Relaxed surfaces of LaPdCd2 (Cmcm)

Miller indices refer to the conventional cell with roughly a = 4.4 Å, b = 10.2 Å, c = 8.4 Å. A slab's termination, or an adsorbate's site, needn't be the most stable one. Unless it was free, the lattice is the bulk crystal's, which may come from another functional.

A (112) slab (16 Cd, 8 La and 8 Pd atoms), relaxed in r2SCAN:
32
Lattice="5.512 0 0 -2.0867 11.6229 0 0 0 25.7629" pbc="T T F"
Cd 3.12 1.813 7.963
Pd -0.284 10.98 8.135
La -0.566 4.811 8.435
Cd -0.485 8.207 8.409
Cd 2.248 6.817 8.639
La 2.327 10.215 8.684
Cd 0.424 1.646 9.128
Pd 2.029 4.068 9.179
Pd 3.436 8.261 10.816
Cd -0.51 10.64 10.817
La 3.175 2.04 11.23
Cd 3.306 5.47 11.332
Cd 0.505 4.068 11.599
La 0.607 7.464 11.615
Pd 0.328 1.261 12.008
Cd 2.209 10.48 12.122
Cd 3.303 7.924 13.641
Pd 1.758 5.52 13.755
La -0.607 10.941 14.148
Cd 1.582 2.713 14.164
Cd 4.292 1.312 14.431
La 4.424 4.742 14.533
Cd 0.51 7.765 14.946
Pd 2.076 10.144 14.947
Pd 0.058 2.713 16.584
Cd 1.663 5.136 16.635
La 3.185 8.189 17.079
Cd 3.264 11.587 17.124
La 2.653 1.97 17.328
Cd 0.485 10.198 17.354
Pd 0.284 7.424 17.627
Cd 4.479 4.968 17.8

A (010) slab (12 Cd, 6 La and 6 Pd atoms), relaxed in r2SCAN:
24
Lattice="4.3451 0 0 0 8.4442 0 0 0 29.5495" pbc="T T F"
La 0 6.333 7.941
Cd 2.173 0.498 8.586
Cd 2.173 3.724 8.586
Pd 0 2.111 9.373
Pd 2.173 6.333 9.876
Cd 0 4.647 10.777
Cd 0 8.02 10.777
La 2.173 2.111 11.551
La 2.173 6.333 12.911
Cd 0 0.4 13.714
Cd 0 3.822 13.714
Pd 2.173 2.111 14.418
Pd 0 6.333 15.131
Cd 2.173 4.622 15.835
Cd 2.173 8.044 15.835
La 0 2.111 16.638
La 0 6.333 17.998
Cd 2.173 0.425 18.772
Cd 2.173 3.797 18.772
Pd 0 2.111 19.674
Pd 2.173 6.333 20.176
Cd 0 4.72 20.963
Cd 0 7.947 20.963
La 2.173 2.111 21.608

A (130) slab (16 Cd, 8 La and 8 Pd atoms), relaxed in r2SCAN:
32
Lattice="8.2548 0 0 0 8.4442 0 0 0 25.4644" pbc="T T F"
Pd 1.342 6.333 8.064
La 4.218 6.333 8.387
Cd 7.396 4.619 8.475
Cd 7.396 8.047 8.475
Cd 2.055 0.546 8.763
Cd 2.055 3.676 8.763
La 5.189 2.111 9.32
Pd 8.152 2.111 9.63
Pd 6.162 6.333 10.444
La 1.021 6.333 10.829
Cd 4.003 4.615 11.249
Cd 4.003 8.052 11.249
Cd 7.033 0.402 11.576
Cd 7.033 3.82 11.576
La 1.752 2.111 11.931
Pd 4.855 2.111 12.278
Pd 2.756 6.333 13.187
La 5.859 6.333 13.533
Cd 0.578 4.624 13.889
Cd 0.578 8.042 13.889
Cd 3.608 0.393 14.215
Cd 3.608 3.83 14.215
La 6.59 2.111 14.636
Pd 1.449 2.111 15.02
Pd 7.714 6.333 15.835
La 2.422 6.333 16.145
Cd 5.556 4.768 16.701
Cd 5.556 7.899 16.701
Cd 0.215 0.397 16.99
Cd 0.215 3.825 16.99
La 3.393 2.111 17.078
Pd 6.269 2.111 17.4

A (131) slab (20 Cd, 10 La and 10 Pd atoms), relaxed in r2SCAN:
40
Lattice="8.2548 0 0 3.4307 8.8552 0 0 0 27.7927" pbc="T T F"
Cd 5.578 8.674 8.096
La 5.319 1.091 8.742
Cd 2.134 2.751 8.734
Cd 7.443 3.719 8.707
Pd 9.657 5.43 8.782
La 4.313 5.431 9.029
Pd 8.177 1.005 9.099
Cd 7.444 6.915 9.679
Cd 10.481 7.636 10.336
Pd 6.157 4.744 11.05
La 1.738 0.251 11.289
Cd 4.02 2.851 11.299
Cd 7.009 1.994 11.449
Pd 4.818 0.118 11.514
La 9.256 4.624 11.475
Cd 3.997 6.111 12.365
Cd 7.016 6.79 12.898
Pd 2.751 3.884 13.647
La 10.024 8.295 13.775
Cd 3.629 1.157 13.906
Cd 8.806 2.078 13.887
La 5.842 3.795 14.018
Pd 4.86 8.206 14.146
Cd 8.85 5.3 14.895
Cd 3.613 5.979 15.428
Cd 5.426 1.24 16.343
Pd 7.617 3.116 16.279
La 6.61 7.466 16.318
Cd 0.16 0.383 16.494
La 2.442 2.984 16.504
Pd 9.708 7.346 16.743
Cd 5.385 4.453 17.457
Cd 8.421 5.175 18.113
Pd 4.258 2.229 18.694
La 3.298 6.659 18.764
Pd 6.208 6.66 19.011
Cd 2.046 0.484 19.059
La 7.116 2.144 19.051
Cd 8.423 8.371 19.085
Cd 2.033 3.416 19.697

A (113) slab (20 Cd, 10 La and 10 Pd atoms), relaxed in r2SCAN:
40
Lattice="5.512 0 0 -0.3741 14.6569 0 0 0 26.2854" pbc="T T F"
La 3.18 0.585 8.029
Cd 4.066 12.044 8.11
Cd 0.496 2.514 8.533
Cd 3.309 3.903 8.578
Pd -0.025 14.369 8.599
Pd 3.544 6.681 8.785
Cd 4.873 9.152 8.968
La 0.627 5.858 9.179
La 1.137 12.002 10.136
Cd 2.165 8.734 10.155
Pd 3.758 11.055 10.762
Pd 1.716 3.48 10.937
Cd 1.588 0.653 10.991
Cd 3.941 13.899 10.976
Cd 3.286 5.832 11.353
La 4.403 2.582 11.6
La 4.9 8.708 12.287
Cd 0.505 5.433 12.618
Pd 2.048 7.83 12.918
Cd 2.202 10.669 13.132
Cd 5.022 12.055 13.154
Pd 0.039 0.237 13.367
Cd 1.582 2.633 13.668
La 2.325 14.016 13.998
La 3.195 5.485 14.685
Cd 4.312 2.235 14.932
Pd 0.371 4.587 15.348
Cd 0.498 7.413 15.294
Cd 3.284 8.825 15.309
Pd 3.466 11.668 15.523
La 0.576 10.721 16.149
Cd 5.06 13.989 16.13
La 1.459 2.209 17.106
Cd 2.351 13.572 17.317
Pd 4.055 1.386 17.5
Cd 4.289 4.164 17.707
Pd 1.738 8.355 17.686
Cd 1.591 5.552 17.753
Cd 3.159 10.679 18.176
La 4.419 7.481 18.257

A (170) slab (32 Cd, 16 La and 16 Pd atoms), relaxed in r2SCAN:
64
Lattice="8.4442 0 0 0 16.0294 0 0 0 26.7769" pbc="T T F"
Cd 4.68 13.506 8.001
Cd 7.986 13.506 8.001
La 2.111 15.794 8.006
Pd 6.333 11.292 8.282
Cd 4.712 1.618 9.247
Cd 7.955 1.618 9.247
Cd 0.539 10.872 9.181
Cd 3.683 10.872 9.181
Pd 2.111 13.213 9.196
La 2.111 3.958 9.278
Pd 6.333 15.361 9.32
La 6.333 8.639 9.408
Pd 2.111 1.246 10.459
Cd 4.677 5.759 10.479
Cd 7.989 5.759 10.479
Pd 6.333 3.442 10.625
La 2.111 8.055 10.586
Cd 0.43 14.951 10.732
Cd 3.792 14.951 10.732
La 6.333 12.665 10.768
Pd 2.111 5.297 11.841
Cd 0.42 3 11.966
Cd 3.802 3 11.966
Pd 6.333 7.581 11.972
Cd 4.611 9.873 12.039
Cd 8.056 9.873 12.039
La 2.111 12.232 12.027
La 6.333 0.708 12.099
La 6.333 4.686 13.342
Cd 0.395 7.051 13.284
Cd 3.827 7.051 13.284
Pd 2.111 9.377 13.297
La 2.111 0.357 13.435
Pd 6.333 11.695 13.48
Cd 4.617 14.021 13.493
Cd 8.049 14.021 13.493
La 2.111 4.335 14.678
La 6.333 8.841 14.75
Cd 0.388 11.199 14.738
Cd 3.834 11.199 14.738
Cd 4.643 2.043 14.811
Cd 8.024 2.043 14.811
Pd 2.111 13.492 14.805
Pd 6.333 15.775 14.936
Cd 4.652 6.121 16.045
Cd 8.014 6.121 16.045
La 2.111 8.408 16.009
Pd 2.111 1.601 16.152
La 6.333 13.018 16.191
Pd 6.333 3.797 16.318
Cd 0.455 15.313 16.298
Cd 3.767 15.313 16.298
La 2.111 12.433 17.369
La 6.333 1.085 17.499
Cd 0.49 3.425 17.53
Cd 3.733 3.425 17.53
Pd 2.111 5.712 17.457
Pd 6.333 7.859 17.581
Cd 4.762 10.201 17.596
Cd 7.905 10.201 17.596
Pd 2.111 9.781 18.495
La 6.333 5.278 18.771
Cd 0.458 7.566 18.776
Cd 3.764 7.566 18.776
